Relaxed structures: Pnnm FeAs2(010) on I-42d CuGaSe2(103)

4 cells of FeAs2(010) on 1 of CuGaSe2(103), with [001] along [010]; the film is strained by −2.3% and −4.2% in the plane and +1.3% along its normal. The learned potential PET-MAD placed the film on the substrate, for up to three pairs of terminations. DFT then relaxed up to 6 Å on each side of the interface, with the rest of the substrate held and the rest of the film rigid, and the same atoms of each slab alone.

The interface (64 As, 16 Cu, 32 Fe, 16 Ga and 32 Se atoms), relaxed in r2SCAN+rVV10:
160
Lattice="5.5943 0 0 -2.7971 10.0444 0 0 0 61.44" pbc="T T F"
Se 4.053 0.865 6.532
Se 1.378 7.05 7.375
Ga 2.309 9.265 7.623
Se 1.384 3.21 8.284
Ga 2.435 5.297 8.54
Cu 2.961 1.285 8.586
Se -1.388 9.44 9.1
Cu 0.094 7.519 9.371
Se -1.287 5.599 9.945
Ga 0.019 3.526 10.24
Se 4.153 1.66 10.655
Ga 2.824 9.808 11.045
Se 1.391 7.875 11.391
Cu 2.785 5.951 11.779
Se 1.42 4.018 12.192
Cu 2.797 2.091 12.576
Se 1.399 0.182 12.973
Ga 0 8.282 13.345
Se -1.42 6.355 13.729
Ga 0 4.428 14.114
Se 4.196 2.483 14.486
Cu 0 0.574 14.882
Se 1.42 8.691 15.267
Cu 2.797 6.765 15.651
Se 1.399 4.856 16.047
Ga 2.797 2.911 16.419
Se 1.377 0.984 16.804
Ga 0 9.101 17.188
Se -1.399 7.157 17.561
Cu 0 5.248 17.957
Se 4.217 3.321 18.341
Cu 0 1.394 18.725
Se 1.399 9.53 19.122
Ga 2.797 7.585 19.494
Se 1.377 5.658 19.878
Ga 2.797 3.731 20.263
Se 1.399 1.786 20.635
Cu 0 9.921 21.031
Se -1.377 7.995 21.416
Cu 0 6.068 21.8
Se 4.196 4.159 22.196
Ga 0 2.214 22.569
Se 4.174 0.287 22.953
Ga 2.797 8.405 23.337
Se 1.399 6.46 23.71
Cu 2.797 4.551 24.106
Se 1.42 2.624 24.49
Cu 2.797 0.697 24.874
Se -1.399 8.832 25.271
Ga 0.059 6.898 25.74
Se 4.184 4.976 26.085
Ga 0.041 3.068 26.411
Se 4.217 1.143 26.727
Cu 2.562 9.137 27.078
Se 1.5 7.145 27.751
Cu 3.045 5.298 28.196
Se 1.448 3.453 28.36
Se -1.117 9.404 28.511
Ga 2.78 1.464 28.667
Ga 0.05 7.703 29.758
Cu 2.675 9.695 29.83
Cu -0.307 3.611 29.928
Se -1.385 5.847 30.233
Se 4.236 1.456 30.535
As 2.801 8.855 32.047
As 2.734 3.834 32.059
As 0.049 8.831 32.106
As 0.116 3.832 32.203
Fe 1.412 0.39 33.049
Fe 4.185 0.457 32.99
Fe -1.394 5.392 33.006
Fe 1.435 5.469 33.147
As 0.021 2.05 33.849
As 2.79 2.105 33.8
As -0.004 7.082 33.805
As 2.843 7.104 33.801
As 4.208 4.58 35.139
As 1.412 9.621 35.134
As 1.415 4.604 35.206
As -1.382 9.626 35.162
Fe 0.011 2.96 36.002
Fe 2.815 2.965 35.997
Fe 0.013 7.998 35.978
Fe 2.817 7.999 35.981
As 1.417 1.346 36.842
As 4.208 1.334 36.831
As -1.383 6.359 36.819
As 1.415 6.385 36.852
As 0.018 3.847 38.159
As 2.815 3.847 38.159
As 0.018 8.87 38.159
As 2.815 8.87 38.159
Fe 1.414 0.457 39.005
Fe 4.212 0.457 39.005
Fe -1.383 5.479 39.005
Fe 1.414 5.479 39.005
As 0.017 2.091 39.847
As 2.814 2.091 39.847
As 0.017 7.113 39.847
As 2.814 7.113 39.847
As 1.415 4.601 41.175
As 4.212 4.601 41.175
As -1.382 9.623 41.175
As 1.415 9.623 41.175
Fe 0.018 2.969 42.019
Fe 2.815 2.969 42.019
Fe 0.018 7.991 42.019
Fe 2.815 7.991 42.019
As 1.415 1.336 42.864
As 4.212 1.336 42.864
As -1.382 6.358 42.864
As 1.415 6.358 42.864
As 0.018 3.847 44.19
As 2.815 3.847 44.19
As 0.018 8.87 44.19
As 2.815 8.87 44.19
Fe 1.414 0.457 45.036
Fe 4.212 0.457 45.036
Fe -1.383 5.479 45.036
Fe 1.414 5.479 45.036
As 0.017 2.091 45.878
As 2.814 2.091 45.878
As 0.017 7.113 45.878
As 2.814 7.113 45.878
As 1.415 4.601 47.206
As 4.212 4.601 47.206
As -1.382 9.623 47.206
As 1.415 9.623 47.206
Fe 0.018 2.969 48.05
Fe 2.815 2.969 48.05
Fe 0.018 7.991 48.05
Fe 2.815 7.991 48.05
As 1.415 1.336 48.895
As 4.212 1.336 48.895
As -1.382 6.358 48.895
As 1.415 6.358 48.895
As 0.019 3.855 50.2
As 2.816 3.855 50.2
As 0.019 8.877 50.2
As 2.816 8.877 50.2
Fe 1.416 0.448 51.044
Fe 4.213 0.448 51.044
Fe -1.381 5.47 51.044
Fe 1.416 5.47 51.044
As 0.018 2.077 51.864
As 2.815 2.077 51.864
As 0.018 7.099 51.864
As 2.815 7.099 51.864
As 1.417 4.572 53.229
As 4.214 4.572 53.229
As -1.38 9.594 53.229
As 1.417 9.594 53.229
Fe 0.019 2.891 53.948
Fe 2.816 2.891 53.948
Fe 0.019 7.913 53.948
Fe 2.816 7.913 53.948
As 1.413 1.31 55.005
As 4.211 1.31 55.005
As -1.384 6.332 55.005
As 1.413 6.332 55.005

The strained slab of Pnnm FeAs2(010) alone (64 As and 32 Fe atoms), relaxed in r2SCAN+rVV10:
96
Lattice="5.5943 0 0 -2.7971 10.0444 0 0 0 36" pbc="T T F"
As 0.208 3.721 6.477
As 3.005 3.721 6.477
As 0.208 8.743 6.477
As 3.005 8.743 6.477
Fe 1.607 0.28 7.556
Fe 4.404 0.28 7.556
Fe -1.19 5.302 7.556
Fe 1.607 5.302 7.556
As 0.208 1.976 8.259
As 3.005 1.976 8.259
As 0.208 6.999 8.259
As 3.005 6.999 8.259
As -1.19 4.48 9.638
As 1.607 4.48 9.638
As -1.19 9.502 9.638
As 1.607 9.502 9.638
Fe 0.208 2.855 10.463
Fe 3.005 2.855 10.463
Fe 0.208 7.877 10.463
Fe 3.005 7.877 10.463
As 1.607 1.233 11.307
As 4.404 1.233 11.307
As -1.19 6.255 11.307
As 1.607 6.255 11.307
As 0.209 3.734 12.632
As 3.006 3.734 12.632
As 0.209 8.756 12.632
As 3.006 8.756 12.632
Fe 1.606 0.343 13.478
Fe 4.403 0.343 13.478
Fe -1.191 5.365 13.478
Fe 1.606 5.365 13.478
As 0.209 1.978 14.32
As 3.006 1.978 14.32
As 0.209 7 14.32
As 3.006 7 14.32
As -1.191 4.488 15.648
As 1.607 4.488 15.648
As -1.191 9.51 15.648
As 1.607 9.51 15.648
Fe 0.21 2.856 16.492
Fe 3.007 2.856 16.492
Fe 0.21 7.878 16.492
Fe 3.007 7.878 16.492
As 1.606 1.223 17.337
As 4.404 1.223 17.337
As -1.191 6.245 17.337
As 1.607 6.245 17.337
As 0.209 3.734 18.663
As 3.006 3.734 18.663
As 0.209 8.756 18.663
As 3.006 8.756 18.663
Fe 1.606 0.343 19.509
Fe 4.403 0.343 19.509
Fe -1.191 5.365 19.509
Fe 1.606 5.365 19.509
As 0.209 1.978 20.351
As 3.006 1.978 20.351
As 0.209 7 20.351
As 3.006 7 20.351
As -1.191 4.488 21.679
As 1.607 4.488 21.679
As -1.191 9.51 21.679
As 1.607 9.51 21.679
Fe 0.21 2.856 22.523
Fe 3.007 2.856 22.523
Fe 0.21 7.878 22.523
Fe 3.007 7.878 22.523
As 1.606 1.223 23.368
As 4.404 1.223 23.368
As -1.191 6.245 23.368
As 1.607 6.245 23.368
As 0.211 3.741 24.672
As 3.008 3.741 24.672
As 0.211 8.764 24.672
As 3.008 8.764 24.672
Fe 1.608 0.335 25.516
Fe 4.405 0.335 25.516
Fe -1.189 5.357 25.516
Fe 1.608 5.357 25.516
As 0.21 1.963 26.337
As 3.007 1.963 26.337
As 0.21 6.986 26.337
As 3.007 6.986 26.337
As -1.189 4.458 27.702
As 1.609 4.458 27.702
As -1.189 9.48 27.702
As 1.609 9.48 27.702
Fe 0.211 2.777 28.421
Fe 3.008 2.777 28.421
Fe 0.211 7.799 28.421
Fe 3.008 7.799 28.421
As 1.605 1.196 29.478
As 4.402 1.196 29.478
As -1.192 6.218 29.478
As 1.605 6.218 29.478

The interface (64 As, 16 Cu, 32 Fe, 16 Ga and 32 Se atoms), relaxed in r2SCAN+rVV10:
160
Lattice="5.5943 0 0 -2.7971 10.0444 0 0 0 61.44" pbc="T T F"
Se -1.743 9.321 6.57
Se -1.509 5.571 7.209
Cu 2.649 0.664 7.281
Cu -0.469 7.651 7.677
Ga -0.432 3.937 8.379
Se 4.246 1.71 8.478
Ga 2.873 9.735 8.682
Se 1.408 7.808 9.111
Cu 3.032 5.923 9.324
Se 1.428 4.074 9.882
Cu 2.714 2.082 10.315
Se 1.384 0.133 10.694
Ga 0.028 8.256 11.041
Se -1.431 6.341 11.421
Ga 0 4.428 11.825
Se 4.196 2.483 12.198
Cu 0 0.574 12.594
Se 1.42 8.691 12.978
Cu 2.797 6.765 13.363
Se 1.399 4.856 13.759
Ga 2.797 2.911 14.131
Se 1.377 0.984 14.516
Ga 0 9.101 14.9
Se -1.399 7.157 15.272
Cu 0 5.248 15.669
Se 4.217 3.321 16.053
Cu 0 1.394 16.437
Se 1.399 9.53 16.833
Ga 2.797 7.585 17.206
Se 1.377 5.658 17.59
Ga 2.797 3.731 17.974
Se 1.399 1.786 18.347
Cu 0 9.921 18.743
Se -1.377 7.995 19.127
Cu 0 6.068 19.512
Se 4.196 4.159 19.908
Ga 0 2.214 20.28
Se 4.174 0.287 20.665
Ga 2.797 8.405 21.049
Se 1.399 6.46 21.421
Cu 2.797 4.551 21.818
Se 1.42 2.624 22.202
Cu 2.797 0.697 22.586
Se -1.399 8.832 22.983
Ga 0 6.888 23.355
Se 4.174 4.961 23.739
Ga 0 3.034 24.123
Se 4.196 1.089 24.496
Cu 2.797 9.225 24.892
Se 1.447 7.265 25.251
Cu 2.845 5.35 25.721
Se 1.397 3.464 26.116
Ga 2.829 1.525 26.418
Se -1.38 9.63 26.744
Ga 0.002 7.676 27.146
Se -1.377 5.75 27.669
Cu 0.101 3.921 28.14
Se 4.337 1.907 28.289
Cu 2.793 9.947 28.64
Se 1.349 8.132 29.027
Ga 2.766 6.284 29.574
Ga 2.637 1.908 29.953
Se 1.516 4.242 30.094
Se -1.241 9.875 30.436
As 0.24 7.248 31.931
As 0.177 2.281 32.022
As 3.086 7.267 31.976
As 3.158 2.306 32.237
Fe 1.63 3.849 32.942
Fe -1.147 8.942 32.868
Fe 1.651 8.861 32.958
Fe 4.48 3.945 33.086
As 0.239 0.523 33.718
As 0.286 5.594 33.748
As 3.029 5.55 33.721
As 3.061 0.462 33.77
As -1.134 8.061 35.039
As 1.653 3.032 35.071
As 4.462 3.057 35.137
As 1.658 8.069 35.084
Fe 0.264 1.406 35.917
Fe 3.055 1.407 35.918
Fe 0.265 6.444 35.925
Fe 3.056 6.45 35.899
As 1.662 4.809 36.747
As -1.139 9.819 36.747
As -1.137 4.834 36.781
As 1.662 9.836 36.764
As 0.264 2.294 38.083
As 3.061 2.294 38.083
As 0.264 7.317 38.083
As 3.061 7.317 38.083
Fe 1.661 3.926 38.929
Fe 4.458 3.926 38.929
Fe -1.136 8.948 38.929
Fe 1.661 8.948 38.929
As 0.264 0.538 39.771
As 3.061 0.538 39.771
As 0.264 5.56 39.771
As 3.061 5.56 39.771
As 1.661 3.048 41.099
As 4.459 3.048 41.099
As -1.136 8.07 41.099
As 1.661 8.07 41.099
Fe 0.265 1.416 41.943
Fe 3.062 1.416 41.943
Fe 0.265 6.438 41.943
Fe 3.062 6.438 41.943
As -1.136 4.805 42.788
As 1.661 4.805 42.788
As -1.136 9.828 42.788
As 1.661 9.828 42.788
As 0.264 2.294 44.114
As 3.061 2.294 44.114
As 0.264 7.317 44.114
As 3.061 7.317 44.114
Fe 1.661 3.926 44.96
Fe 4.458 3.926 44.96
Fe -1.136 8.948 44.96
Fe 1.661 8.948 44.96
As 0.264 0.538 45.802
As 3.061 0.538 45.802
As 0.264 5.56 45.802
As 3.061 5.56 45.802
As 1.661 3.048 47.13
As 4.459 3.048 47.13
As -1.136 8.07 47.13
As 1.661 8.07 47.13
Fe 0.265 1.416 47.974
Fe 3.062 1.416 47.974
Fe 0.265 6.438 47.974
Fe 3.062 6.438 47.974
As -1.136 4.805 48.819
As 1.661 4.805 48.819
As -1.136 9.828 48.819
As 1.661 9.828 48.819
As 0.266 2.302 50.124
As 3.063 2.302 50.124
As 0.266 7.324 50.124
As 3.063 7.324 50.124
Fe 1.663 3.917 50.967
Fe 4.46 3.917 50.967
Fe -1.134 8.94 50.967
Fe 1.663 8.94 50.967
As 0.265 0.524 51.788
As 3.062 0.524 51.788
As 0.265 5.546 51.788
As 3.062 5.546 51.788
As 1.663 3.018 53.153
As 4.461 3.018 53.153
As -1.134 8.041 53.153
As 1.663 8.041 53.153
Fe 0.266 1.338 53.872
Fe 3.063 1.338 53.872
Fe 0.266 6.36 53.872
Fe 3.063 6.36 53.872
As -1.137 4.779 54.929
As 1.66 4.779 54.929
As -1.137 9.801 54.929
As 1.66 9.801 54.929
